Relaxed structures from a DFT study of Cu on Te's site in free-standing monolayer 2H-MoTe2

They can include metastable forms and reference structures, such as a clean host or a free molecule. Learned potentials proposed many of the starting structures, and made any amorphous part.

A slab (CuMo36Te71, charge -2, net moment 1 μB), relaxed in HSE06:
108
Lattice="21.0747 0 0 -10.5374 18.2512 0 0 0 20" pbc="T T F"
Te 8.725 17.181 8.15
Te 0.015 2.017 8.194
Te 3.533 2.027 8.188
Te 17.552 2.002 8.189
Te -1.74 5.099 8.184
Te 1.774 5.146 8.15
Te 3.519 8.139 8.249
Te 0.003 8.155 8.239
Te 7.004 14.174 8.248
Te -8.768 17.214 8.185
Te 5.238 17.215 8.242
Te 7.034 2.027 8.254
Te 10.54 2.027 8.285
Te 14.05 2.02 8.259
Te 5.267 5.071 8.267
Te 8.787 5.068 8.278
Te 12.306 5.064 8.281
Te 15.83 5.056 8.275
Te -3.506 8.117 8.258
Te 7.029 8.113 8.272
Te 10.545 8.106 8.292
Te 14.061 8.103 8.281
Te 8.781 11.147 8.272
Te 12.299 11.147 8.277
Te -5.267 11.151 8.284
Te -1.761 11.17 8.261
Te 1.752 11.175 8.255
Te 5.265 11.155 8.275
Te -7.018 14.186 8.253
Te -3.513 14.198 8.264
Te -0.01 14.202 8.271
Te 3.493 14.19 8.255
Te 10.536 14.193 8.267
Te -5.272 17.239 8.262
Te -1.759 17.238 8.265
Te 1.742 17.234 8.262
Mo -1.753 3.051 9.922
Mo 1.794 3.15 9.903
Mo 10.469 18.154 9.902
Mo 3.482 0.014 10.006
Mo 7.03 0.006 10.046
Mo 5.263 3.016 10.023
Mo 15.83 3.004 10.03
Mo -3.467 6.083 10.029
Mo 0.032 6.112 9.991
Mo 3.482 6.109 10.018
Mo -1.756 9.146 10.041
Mo 1.762 9.155 10.035
Mo -8.76 15.225 10.022
Mo -5.271 15.201 10.045
Mo 5.248 15.189 10.036
Mo 8.743 15.221 10.017
Mo 3.498 18.243 10.042
Mo 7.025 18.209 9.992
Mo 8.773 3.04 10.061
Mo 12.31 3.035 10.062
Mo 7.03 6.089 10.054
Mo 10.546 6.071 10.069
Mo 14.066 6.075 10.061
Mo -5.256 9.115 10.061
Mo 5.268 9.125 10.054
Mo 8.778 9.126 10.065
Mo 12.309 9.123 10.069
Mo -7.027 12.175 10.06
Mo -3.505 12.179 10.058
Mo -0.003 12.173 10.052
Mo 3.498 12.176 10.052
Mo 7.025 12.167 10.054
Mo 10.536 12.158 10.053
Mo -1.766 15.216 10.055
Mo 1.751 15.211 10.052
Mo -0.005 18.24 10.058
Cu 0.088 1.97 11.415
Te 6.995 2.026 11.837
Te 10.539 2.024 11.839
Te 14.086 2.015 11.833
Te 17.667 1.995 11.773
Te 3.411 2.056 11.77
Te -1.674 5.004 11.778
Te 1.718 5.039 11.798
Te 15.862 5.038 11.811
Te 5.232 5.058 11.797
Te 8.773 5.065 11.847
Te -3.483 8.089 11.832
Te 0.008 8.108 11.802
Te 3.497 8.106 11.825
Te 7.017 8.107 11.846
Te 10.542 8.108 11.846
Te -5.264 11.154 11.838
Te -1.755 11.156 11.84
Te 1.751 11.158 11.839
Te 5.262 11.157 11.834
Te 8.781 11.161 11.846
Te 12.294 11.161 11.847
Te -7.038 14.22 11.836
Te -3.523 14.206 11.843
Te -0.006 14.2 11.836
Te 3.507 14.198 11.839
Te 7.022 14.21 11.826
Te 10.53 14.23 11.795
Te -1.77 17.241 11.843
Te 1.757 17.236 11.841
Te 5.28 17.233 11.802
Te -8.855 17.306 11.771
Te -5.306 17.258 11.801
Te 8.794 17.282 11.798
Te 12.315 5.059 11.85
Te 14.07 8.099 11.85

A slab (CuMo36Te71, net moment 1 μB), relaxed in HSE06:
108
Lattice="21.0747 0 0 -10.5374 18.2512 0 0 0 20" pbc="T T F"
Te -0.021 2.016 8.139
Te 3.49 2.05 8.207
Te 17.551 2.036 8.193
Te 1.764 5.043 8.205
Te -1.771 5.095 8.156
Te -3.518 8.121 8.25
Te -8.767 17.21 8.155
Te 8.783 17.224 8.192
Te 7.017 2.038 8.265
Te 10.533 2.034 8.289
Te 14.045 2.034 8.261
Te 5.264 5.068 8.278
Te 8.778 5.073 8.282
Te 12.291 5.072 8.279
Te 15.806 5.073 8.269
Te 0.004 8.112 8.26
Te 3.517 8.101 8.263
Te 7.026 8.108 8.281
Te 10.536 8.11 8.291
Te 14.046 8.114 8.27
Te 5.272 11.148 8.287
Te 8.782 11.15 8.278
Te 12.294 11.149 8.27
Te -5.269 11.154 8.277
Te -1.754 11.159 8.256
Te 1.762 11.155 8.262
Te -7.02 14.186 8.25
Te -3.508 14.196 8.256
Te 0.004 14.199 8.276
Te 3.516 14.194 8.266
Te 7.028 14.19 8.26
Te 10.54 14.193 8.269
Te -5.268 17.242 8.261
Te -1.754 17.243 8.264
Te 1.756 17.242 8.267
Te 5.27 17.238 8.262
Mo -1.732 3.097 9.917
Mo -10.477 18.244 9.916
Mo 3.454 0.025 9.995
Mo 7.025 0.013 10.047
Mo 14.051 0.011 10.049
Mo 17.601 0.021 10.004
Mo 1.68 3.002 9.957
Mo 5.231 3.025 10.044
Mo 15.826 3.029 10.032
Mo -0.005 6.023 9.994
Mo -3.471 6.083 10.025
Mo 3.479 6.061 10.043
Mo -1.767 9.128 10.038
Mo 1.768 9.122 10.045
Mo -8.762 15.245 10.025
Mo -5.274 15.2 10.039
Mo 5.278 15.205 10.049
Mo 8.781 15.234 10.031
Mo 8.761 3.048 10.067
Mo 12.306 3.046 10.065
Mo 7.021 6.082 10.069
Mo 10.536 6.077 10.074
Mo 14.05 6.092 10.059
Mo 5.264 9.106 10.066
Mo 8.775 9.128 10.073
Mo 12.302 9.13 10.067
Mo 15.808 9.115 10.055
Mo -3.502 12.174 10.051
Mo 0.002 12.157 10.051
Mo 3.506 12.171 10.059
Mo 7.036 12.176 10.064
Mo 10.544 12.162 10.058
Mo 14.042 12.175 10.055
Mo -1.766 15.217 10.052
Mo 1.768 15.216 10.056
Mo -0.002 18.245 10.061
Cu -0.091 1.971 11.632
Te 3.403 2.018 11.794
Te 6.989 2.027 11.843
Te 10.535 2.029 11.842
Te 14.081 2.031 11.841
Te 17.664 2.046 11.777
Te -1.713 5.015 11.806
Te 1.693 4.985 11.795
Te 5.24 5.055 11.833
Te 15.837 5.064 11.812
Te -3.498 8.093 11.831
Te -0.002 8.068 11.792
Te 3.494 8.084 11.842
Te -1.754 11.145 11.838
Te 1.754 11.144 11.842
Te -5.264 11.156 11.832
Te 5.268 11.153 11.841
Te -7.034 14.217 11.831
Te -3.519 14.202 11.838
Te 0 14.196 11.831
Te 3.523 14.202 11.844
Te 7.044 14.221 11.839
Te 10.548 14.224 11.812
Te -1.768 17.241 11.843
Te 1.767 17.243 11.845
Te -8.808 17.301 11.806
Te -5.31 17.259 11.793
Te 5.307 17.259 11.807
Te 8.849 17.316 11.778
Te 8.773 5.067 11.861
Te 12.305 5.069 11.855
Te 7.018 8.107 11.86
Te 10.54 8.113 11.853
Te 14.059 8.111 11.854
Te 8.786 11.163 11.855
Te 12.298 11.161 11.853

A slab (CuMo36Te71, charge -1, net moment 2 μB), relaxed in HSE06:
108
Lattice="21.0747 0 0 -10.5374 18.2512 0 0 0 20" pbc="T T F"
Te 0.002 2.027 8.154
Te 3.542 2.022 8.166
Te 7.036 2.026 8.25
Te 14.04 2.027 8.249
Te 17.535 2.023 8.166
Te -1.765 5.096 8.166
Te 1.766 5.098 8.165
Te -3.516 8.121 8.249
Te 0.001 8.125 8.249
Te 3.517 8.121 8.249
Te -7.017 14.187 8.249
Te 7.018 14.187 8.248
Te -8.761 17.215 8.166
Te 5.257 17.23 8.249
Te 8.761 17.214 8.164
Te 10.538 2.028 8.278
Te 5.268 5.068 8.263
Te 8.783 5.07 8.27
Te 12.293 5.07 8.27
Te 15.807 5.069 8.262
Te 7.026 8.112 8.269
Te 10.538 8.111 8.285
Te 14.049 8.112 8.269
Te -5.268 11.153 8.277
Te -1.756 11.16 8.258
Te 1.757 11.161 8.257
Te 5.269 11.153 8.276
Te 8.781 11.152 8.269
Te 12.294 11.152 8.269
Te -3.505 14.191 8.258
Te 0 14.195 8.271
Te 3.506 14.191 8.256
Te 10.539 14.197 8.262
Te -5.255 17.23 8.25
Te -1.749 17.234 8.258
Te 1.75 17.234 8.257
Mo 1.781 3.056 9.904
Mo 19.297 3.054 9.904
Mo 10.537 18.222 9.903
Mo 3.491 0.012 9.989
Mo 7.037 0.003 10.038
Mo 14.041 0.003 10.037
Mo 17.585 0.012 9.989
Mo 5.254 3.013 10.019
Mo 15.822 3.015 10.018
Mo -3.481 6.084 10.018
Mo 0 6.058 9.989
Mo 3.481 6.085 10.018
Mo -1.763 9.132 10.037
Mo 1.764 9.133 10.037
Mo -8.763 15.237 10.018
Mo -5.266 15.198 10.038
Mo 5.266 15.199 10.036
Mo 8.765 15.236 10.017
Mo 8.771 3.043 10.055
Mo 12.305 3.043 10.054
Mo 7.028 6.085 10.051
Mo 10.538 6.075 10.063
Mo 14.048 6.085 10.051
Mo -5.264 9.116 10.054
Mo 5.265 9.116 10.053
Mo 8.774 9.13 10.062
Mo 12.301 9.129 10.062
Mo -7.031 12.175 10.054
Mo -3.502 12.172 10.053
Mo 0.001 12.161 10.05
Mo 3.503 12.173 10.052
Mo 7.032 12.175 10.053
Mo 10.538 12.165 10.051
Mo -1.761 15.212 10.051
Mo 1.762 15.212 10.05
Mo 0.001 18.24 10.053
Cu 0.007 2.023 11.521
Te 3.427 2.026 11.777
Te 6.998 2.025 11.828
Te 10.538 2.025 11.833
Te 14.079 2.025 11.827
Te 17.647 2.027 11.776
Te -1.713 4.996 11.777
Te 1.713 4.998 11.777
Te 5.237 5.051 11.799
Te 8.772 5.065 11.846
Te 12.304 5.065 11.845
Te 15.838 5.051 11.8
Te -3.496 8.088 11.827
Te 0.001 8.079 11.793
Te 3.497 8.089 11.826
Te 7.016 8.106 11.845
Te 10.538 8.112 11.842
Te 14.059 8.105 11.845
Te -1.753 11.145 11.837
Te 1.755 11.146 11.837
Te -5.266 11.154 11.832
Te 5.267 11.155 11.831
Te 8.782 11.164 11.845
Te 12.293 11.164 11.845
Te -7.036 14.22 11.827
Te -3.517 14.2 11.838
Te 0.001 14.195 11.831
Te 3.519 14.201 11.837
Te 7.037 14.221 11.826
Te 10.538 14.233 11.798
Te -1.762 17.239 11.838
Te 1.765 17.239 11.837
Te -8.822 17.312 11.777
Te -5.295 17.253 11.793
Te 5.297 17.253 11.792
Te 8.822 17.31 11.776

A slab (CuMo36Te71, charge -1, net moment 2 μB), relaxed in HSE06:
108
Lattice="21.0747 0 0 -10.5374 18.2512 0 0 0 20" pbc="T T F"
Te 0.001 2.028 8.158
Te 3.54 2.022 8.168
Te 7.034 2.027 8.247
Te 14.041 2.027 8.247
Te 17.536 2.022 8.168
Te -1.764 5.097 8.168
Te 1.765 5.097 8.168
Te -3.515 8.121 8.247
Te 0 8.125 8.248
Te 3.516 8.121 8.247
Te -7.018 14.188 8.247
Te 7.02 14.188 8.247
Te -8.762 17.217 8.168
Te -5.257 17.231 8.248
Te 5.257 17.231 8.248
Te 8.763 17.217 8.168
Te 10.538 2.029 8.274
Te 5.266 5.069 8.262
Te 8.782 5.07 8.266
Te 12.293 5.07 8.266
Te 15.809 5.069 8.261
Te 7.026 8.113 8.266
Te 10.538 8.112 8.281
Te 14.05 8.113 8.266
Te -5.268 11.154 8.274
Te -1.756 11.161 8.254
Te 1.757 11.161 8.254
Te 5.269 11.154 8.274
Te 8.781 11.153 8.266
Te 12.294 11.153 8.266
Te -3.506 14.192 8.254
Te 0 14.196 8.266
Te 3.507 14.192 8.254
Te 10.538 14.199 8.261
Te -1.75 17.235 8.254
Te 1.751 17.235 8.254
Mo 1.78 3.056 9.907
Mo 19.296 3.056 9.907
Mo 10.538 18.224 9.907
Mo 3.492 0.012 9.991
Mo 7.036 0.004 10.035
Mo 14.04 0.003 10.035
Mo 17.583 0.012 9.991
Mo 5.254 3.014 10.018
Mo 15.821 3.014 10.018
Mo -3.481 6.085 10.018
Mo 0 6.06 9.991
Mo 3.481 6.085 10.018
Mo 7.027 6.085 10.048
Mo 14.049 6.085 10.048
Mo -1.764 9.133 10.035
Mo 1.765 9.134 10.035
Mo -3.502 12.173 10.048
Mo 0 12.162 10.046
Mo 3.503 12.173 10.048
Mo 10.538 12.166 10.048
Mo -8.764 15.236 10.018
Mo -5.266 15.199 10.035
Mo -1.761 15.213 10.046
Mo 1.762 15.213 10.046
Mo 5.267 15.199 10.035
Mo 8.765 15.236 10.018
Mo 0 18.241 10.048
Mo 8.771 3.044 10.051
Mo 12.304 3.043 10.051
Mo 10.538 6.076 10.058
Mo -5.264 9.116 10.051
Mo 5.265 9.116 10.051
Mo 8.774 9.13 10.058
Mo 12.301 9.13 10.058
Mo -7.031 12.176 10.051
Mo 7.032 12.176 10.051
Cu 0.001 2.024 11.526
Te 3.43 2.027 11.778
Te 6.999 2.025 11.825
Te 10.538 2.026 11.829
Te 14.077 2.025 11.825
Te 17.645 2.027 11.778
Te -1.714 4.999 11.779
Te 1.714 4.999 11.779
Te 5.238 5.052 11.799
Te 8.772 5.066 11.842
Te 12.303 5.066 11.842
Te 15.837 5.052 11.799
Te -3.496 8.091 11.825
Te 0 8.082 11.792
Te 3.497 8.091 11.825
Te 7.017 8.106 11.842
Te 10.538 8.112 11.838
Te 14.059 8.106 11.842
Te -1.754 11.147 11.834
Te 1.755 11.148 11.834
Te -5.266 11.155 11.829
Te 5.267 11.155 11.829
Te 8.782 11.164 11.842
Te 12.293 11.164 11.842
Te -7.035 14.22 11.825
Te -3.516 14.201 11.834
Te 0 14.196 11.827
Te 3.517 14.201 11.834
Te 7.036 14.22 11.825
Te 10.538 14.232 11.799
Te -1.762 17.239 11.834
Te 1.763 17.239 11.834
Te -8.821 17.31 11.778
Te -5.294 17.253 11.792
Te 5.295 17.252 11.792
Te 8.822 17.31 11.778

A slab (CuMo36Te71, charge -2, net moment 1 μB), relaxed in HSE06:
108
Lattice="21.0747 0 0 -10.5374 18.2512 0 0 0 20" pbc="T T F"
Te -0.013 2.014 8.191
Te 3.516 2.004 8.194
Te 17.549 2.026 8.193
Te -1.769 5.146 8.151
Te 1.742 5.109 8.177
Te -3.517 8.138 8.25
Te -0.002 8.162 8.234
Te -7.005 14.173 8.249
Te -8.727 17.179 8.151
Te -5.242 17.217 8.243
Te 8.765 17.208 8.182
Te 7.023 2.021 8.259
Te 10.535 2.028 8.285
Te 14.045 2.026 8.256
Te 5.246 5.056 8.273
Te 8.77 5.063 8.282
Te 12.29 5.066 8.279
Te 15.81 5.069 8.267
Te 3.507 8.12 8.258
Te 7.015 8.102 8.279
Te 10.531 8.104 8.291
Te 14.048 8.111 8.273
Te 8.776 11.145 8.276
Te 12.295 11.145 8.271
Te -5.264 11.154 8.274
Te -1.752 11.177 8.254
Te 1.761 11.174 8.259
Te 5.267 11.151 8.281
Te -3.495 14.192 8.255
Te 0.009 14.205 8.27
Te 3.513 14.199 8.263
Te 7.017 14.183 8.252
Te 10.539 14.189 8.265
Te -1.743 17.236 8.264
Te 1.759 17.239 8.266
Te 5.272 17.238 8.26
Mo -1.778 3.149 9.904
Mo 1.743 3.072 9.919
Mo -10.477 18.146 9.9
Mo 14.048 0.005 10.046
Mo 17.594 0.006 10.006
Mo 5.244 3.006 10.029
Mo 15.816 3.018 10.025
Mo -3.48 6.106 10.018
Mo -0.025 6.121 9.988
Mo 3.468 6.085 10.027
Mo 1.755 9.149 10.039
Mo -1.76 9.156 10.034
Mo -8.746 15.218 10.017
Mo -5.25 15.191 10.036
Mo 5.271 15.201 10.044
Mo 8.76 15.22 10.02
Mo -7.032 18.207 9.993
Mo -3.501 18.244 10.043
Mo 8.765 3.035 10.063
Mo 12.304 3.038 10.062
Mo 7.008 6.075 10.061
Mo 10.53 6.071 10.069
Mo 14.049 6.086 10.054
Mo -5.267 9.125 10.054
Mo 5.258 9.117 10.06
Mo 8.768 9.121 10.068
Mo 12.298 9.124 10.065
Mo -7.024 12.165 10.054
Mo -3.5 12.177 10.051
Mo 0.004 12.176 10.051
Mo 3.506 12.179 10.056
Mo 7.026 12.172 10.059
Mo 10.54 12.155 10.052
Mo -1.752 15.212 10.052
Mo 1.766 15.216 10.055
Mo 0.005 18.242 10.059
Cu -0.07 1.964 11.414
Te 3.399 2.001 11.766
Te 6.987 2.016 11.834
Te 10.536 2.024 11.84
Te 14.083 2.026 11.837
Te 17.672 2.052 11.766
Te -1.709 5.041 11.796
Te 1.674 5.014 11.781
Te 5.213 5.04 11.811
Te 8.761 5.059 11.849
Te 12.304 5.064 11.847
Te 15.846 5.057 11.8
Te -3.494 8.105 11.824
Te -0.006 8.114 11.803
Te 3.484 8.092 11.829
Te 7.006 8.099 11.849
Te 10.534 8.107 11.846
Te 14.06 8.106 11.846
Te -5.261 11.156 11.834
Te -1.751 11.16 11.837
Te 1.755 11.158 11.839
Te 5.264 11.154 11.838
Te 8.781 11.159 11.845
Te 12.295 11.159 11.845
Te -7.023 14.209 11.826
Te -3.509 14.199 11.839
Te 0.006 14.201 11.836
Te 3.523 14.206 11.842
Te 7.037 14.217 11.834
Te 10.544 14.225 11.794
Te -5.284 17.235 11.803
Te -1.758 17.237 11.841
Te 1.771 17.242 11.843
Te -8.799 17.278 11.798
Te 5.307 17.256 11.802
Te 8.853 17.298 11.773

A slab (CuMo36Te71, charge +1), relaxed in rev-vdW-DF2:
108
Lattice="21.2289 0 0 -10.6145 18.3848 0 0 0 20" pbc="T T F"
Te 0.001 2.043 8.107
Te 3.532 2.066 8.174
Te 7.076 2.052 8.248
Te 14.153 2.052 8.248
Te 17.697 2.066 8.173
Te -1.785 5.091 8.172
Te 1.786 5.091 8.172
Te -3.546 8.167 8.247
Te 3.546 8.167 8.247
Te -7.084 14.296 8.248
Te 7.084 14.296 8.248
Te -8.867 17.358 8.173
Te 8.867 17.358 8.173
Te 10.614 2.049 8.272
Te 5.306 5.107 8.261
Te 8.847 5.111 8.265
Te 12.382 5.111 8.264
Te 15.923 5.107 8.259
Te 0 8.157 8.256
Te 7.08 8.171 8.264
Te 10.614 8.171 8.274
Te 14.149 8.171 8.264
Te -5.312 11.233 8.272
Te -1.772 11.232 8.254
Te 1.772 11.232 8.254
Te 5.312 11.233 8.272
Te 8.848 11.232 8.264
Te 12.381 11.233 8.264
Te -3.544 14.3 8.255
Te 0 14.3 8.266
Te 3.543 14.3 8.254
Te 10.615 14.301 8.261
Te -5.32 17.372 8.258
Te -1.771 17.369 8.255
Te 1.771 17.369 8.255
Te 5.32 17.371 8.256
Mo 0 0.053 9.949
Mo -1.724 3.039 9.948
Mo 1.724 3.04 9.949
Mo 3.457 0.048 10.007
Mo 17.77 0.047 10.006
Mo 5.272 3.043 10.049
Mo 15.957 3.044 10.048
Mo 0 6.035 10.005
Mo -3.502 6.109 10.047
Mo 3.501 6.109 10.048
Mo -8.844 15.363 10.049
Mo 8.844 15.363 10.049
Mo 7.07 0.019 10.06
Mo 14.16 0.018 10.059
Mo 8.83 3.071 10.076
Mo 12.399 3.071 10.075
Mo 7.077 6.129 10.075
Mo 10.614 6.125 10.082
Mo 14.153 6.129 10.074
Mo -1.781 9.178 10.058
Mo 1.782 9.179 10.058
Mo 5.305 9.177 10.075
Mo 8.842 9.195 10.082
Mo 12.387 9.194 10.082
Mo 15.924 9.177 10.074
Mo 0 12.243 10.067
Mo -3.535 12.259 10.07
Mo 3.535 12.259 10.07
Mo 7.089 12.267 10.075
Mo 10.614 12.257 10.074
Mo 14.14 12.267 10.075
Mo -5.326 15.318 10.059
Mo -1.782 15.328 10.067
Mo 1.781 15.328 10.067
Mo 5.326 15.318 10.059
Mo 0 18.382 10.071
Cu 0.001 2.042 11.646
Te 3.437 2.048 11.833
Te 17.791 2.048 11.831
Te -1.723 5.018 11.831
Te 1.722 5.019 11.832
Te 0 8.106 11.828
Te -8.899 17.449 11.833
Te -5.364 17.397 11.829
Te 5.363 17.397 11.829
Te 8.898 17.45 11.832
Te 7.045 2.047 11.877
Te 10.614 2.045 11.877
Te 14.184 2.047 11.876
Te 5.285 5.095 11.858
Te 8.839 5.106 11.893
Te 12.39 5.106 11.892
Te 15.945 5.095 11.858
Te -3.525 8.142 11.875
Te 3.525 8.143 11.876
Te 7.072 8.167 11.892
Te 10.615 8.171 11.892
Te 14.158 8.167 11.892
Te -5.308 11.235 11.876
Te -1.768 11.22 11.876
Te 1.768 11.22 11.876
Te 5.308 11.235 11.876
Te 8.847 11.242 11.892
Te 12.382 11.242 11.892
Te -7.095 14.325 11.877
Te -3.551 14.308 11.877
Te 0 14.3 11.868
Te 3.551 14.308 11.877
Te 7.095 14.325 11.876
Te 10.614 14.326 11.859
Te -1.783 17.371 11.877
Te 1.783 17.371 11.877

A slab (CuMo36Te71, net moment 1 μB), relaxed in rev-vdW-DF2:
108
Lattice="21.2289 0 0 -10.6145 18.3848 0 0 0 20" pbc="T T F"
Te -0.024 2.029 8.128
Te -1.788 5.139 8.122
Te -8.826 17.331 8.122
Te 7.066 2.049 8.239
Te 14.149 2.049 8.232
Te 3.515 2.058 8.182
Te 17.684 2.058 8.161
Te 1.771 5.08 8.181
Te 15.921 5.11 8.24
Te -3.546 8.184 8.222
Te 0.002 8.171 8.234
Te 3.539 8.16 8.238
Te 14.147 8.173 8.242
Te -5.307 11.235 8.247
Te -1.766 11.241 8.231
Te 1.774 11.236 8.238
Te 12.382 11.229 8.242
Te -7.069 14.286 8.222
Te -3.532 14.299 8.231
Te 0.006 14.303 8.248
Te 3.544 14.3 8.24
Te 7.08 14.292 8.232
Te 10.617 14.297 8.24
Te 8.854 17.349 8.161
Te -5.307 17.365 8.235
Te -1.766 17.368 8.239
Te 1.772 17.368 8.241
Te 5.319 17.37 8.241
Te 10.609 2.048 8.26
Te 5.294 5.099 8.254
Te 8.837 5.107 8.256
Te 12.377 5.108 8.25
Te 7.072 8.164 8.256
Te 10.609 8.168 8.261
Te 5.309 11.228 8.26
Te 8.843 11.229 8.25
Mo -1.759 3.135 9.915
Mo -10.55 18.357 9.915
Mo 3.476 0.015 9.991
Mo 7.076 0.009 10.044
Mo 14.157 0.014 10.044
Mo 17.751 0.035 9.998
Mo 1.697 3.025 9.961
Mo 5.267 3.039 10.042
Mo 15.945 3.048 10.026
Mo -3.498 6.13 10.018
Mo -0.018 6.067 9.99
Mo 3.496 6.106 10.042
Mo -1.781 9.194 10.035
Mo 1.776 9.188 10.043
Mo 15.922 9.184 10.05
Mo 0.002 12.249 10.049
Mo -3.53 12.261 10.047
Mo 14.146 12.261 10.05
Mo -5.312 15.31 10.035
Mo -1.775 15.326 10.049
Mo 5.321 15.317 10.044
Mo 8.843 15.349 10.026
Mo -8.823 15.354 10.018
Mo 8.825 3.066 10.063
Mo 12.395 3.068 10.059
Mo 7.066 6.122 10.066
Mo 10.609 6.122 10.067
Mo 14.15 6.135 10.052
Mo 5.299 9.174 10.063
Mo 8.837 9.191 10.067
Mo 12.387 9.194 10.061
Mo 3.534 12.261 10.056
Mo 7.085 12.264 10.06
Mo 10.618 12.251 10.052
Mo 1.782 15.328 10.053
Mo 0.001 18.379 10.056
Cu -0.105 1.982 11.527
Te 3.426 2.027 11.817
Te 17.796 2.068 11.801
Te 1.7 5.02 11.817
Te -1.734 5.058 11.828
Te 15.951 5.102 11.827
Te -0.005 8.125 11.812
Te -3.527 8.154 11.848
Te -7.086 14.317 11.849
Te 10.624 14.327 11.827
Te -8.871 17.418 11.828
Te -5.35 17.382 11.813
Te 5.357 17.392 11.819
Te 8.919 17.442 11.801
Te 7.041 2.038 11.863
Te 10.613 2.042 11.861
Te 14.186 2.048 11.858
Te 5.271 5.087 11.853
Te 8.834 5.102 11.878
Te 12.392 5.106 11.871
Te 3.516 8.143 11.862
Te 7.066 8.164 11.878
Te 10.614 8.171 11.871
Te 14.159 8.169 11.869
Te -5.304 11.237 11.852
Te -1.767 11.227 11.856
Te 1.767 11.226 11.861
Te 5.306 11.234 11.861
Te 8.849 11.243 11.872
Te 12.385 11.241 11.869
Te -3.545 14.305 11.856
Te 0.002 14.301 11.852
Te 3.552 14.309 11.863
Te 7.097 14.325 11.858
Te -1.778 17.366 11.861
Te 1.784 17.37 11.862

A slab (CuMo36Te71, charge -1, net moment 2 μB), relaxed in rev-vdW-DF2:
108
Lattice="21.2289 0 0 -10.6145 18.3848 0 0 0 20" pbc="T T F"
Te 0 2.042 8.148
Te 3.559 2.04 8.141
Te 17.669 2.04 8.142
Te -1.778 5.126 8.142
Te 1.777 5.127 8.141
Te -8.832 17.346 8.141
Te 8.833 17.346 8.141
Te 7.083 2.042 8.219
Te 10.614 2.043 8.245
Te 14.146 2.042 8.219
Te 5.301 5.104 8.235
Te 8.845 5.107 8.239
Te 12.383 5.106 8.239
Te 15.927 5.103 8.235
Te -3.541 8.177 8.219
Te 0 8.176 8.223
Te 3.541 8.177 8.219
Te 7.076 8.171 8.239
Te 14.153 8.17 8.239
Te -5.307 11.234 8.245
Te -1.769 11.24 8.224
Te 1.769 11.24 8.224
Te 5.308 11.235 8.245
Te 8.846 11.235 8.239
Te 12.384 11.235 8.239
Te -7.072 14.293 8.219
Te -3.534 14.296 8.224
Te 0 14.299 8.236
Te 3.534 14.297 8.224
Te 7.073 14.293 8.219
Te 10.615 14.305 8.235
Te -5.303 17.36 8.223
Te -1.765 17.361 8.224
Te 1.765 17.361 8.224
Te 5.303 17.36 8.223
Te 10.614 8.171 8.252
Mo 1.799 3.082 9.914
Mo 19.43 3.081 9.914
Mo 10.615 18.35 9.914
Mo 3.505 0.019 9.986
Mo 7.085 0.004 10.029
Mo 14.144 0.003 10.029
Mo 17.724 0.019 9.986
Mo 5.288 3.032 10.014
Mo 15.94 3.033 10.015
Mo 8.834 3.064 10.045
Mo 12.394 3.064 10.046
Mo -3.502 6.127 10.015
Mo 0 6.089 9.986
Mo 3.501 6.127 10.014
Mo 7.075 6.128 10.043
Mo 14.153 6.127 10.044
Mo -5.302 9.182 10.046
Mo -1.777 9.198 10.029
Mo 1.777 9.198 10.029
Mo 5.302 9.183 10.045
Mo -7.082 12.265 10.046
Mo -3.528 12.262 10.042
Mo 0 12.25 10.039
Mo 3.529 12.262 10.042
Mo 7.082 12.266 10.046
Mo 10.615 12.257 10.044
Mo -5.306 15.31 10.029
Mo -1.774 15.323 10.039
Mo 1.774 15.323 10.039
Mo 5.306 15.311 10.029
Mo -8.827 15.352 10.015
Mo 8.828 15.352 10.015
Mo 0 18.373 10.042
Mo 10.614 6.12 10.054
Mo 8.839 9.196 10.054
Mo 12.39 9.196 10.054
Cu 0.001 2.042 11.438
Te 3.453 2.041 11.803
Te 7.049 2.038 11.843
Te 10.614 2.039 11.846
Te 14.18 2.038 11.843
Te 17.776 2.041 11.803
Te -1.726 5.033 11.803
Te 1.725 5.034 11.803
Te 5.273 5.087 11.816
Te 15.955 5.087 11.818
Te -3.521 8.149 11.843
Te 0 8.134 11.805
Te 3.521 8.149 11.843
Te -5.304 11.237 11.846
Te -1.766 11.228 11.85
Te 1.766 11.228 11.849
Te 5.304 11.237 11.845
Te -7.086 14.324 11.843
Te -3.543 14.305 11.85
Te 0 14.299 11.842
Te 3.543 14.305 11.85
Te 7.087 14.325 11.843
Te 10.615 14.337 11.817
Te -8.886 17.438 11.803
Te -5.339 17.381 11.805
Te -1.777 17.364 11.849
Te 1.777 17.364 11.85
Te 5.339 17.381 11.806
Te 8.887 17.438 11.803
Te 8.835 5.101 11.859
Te 12.393 5.101 11.859
Te 7.067 8.165 11.859
Te 10.614 8.171 11.857
Te 14.162 8.165 11.859
Te 8.846 11.246 11.859
Te 12.383 11.246 11.859
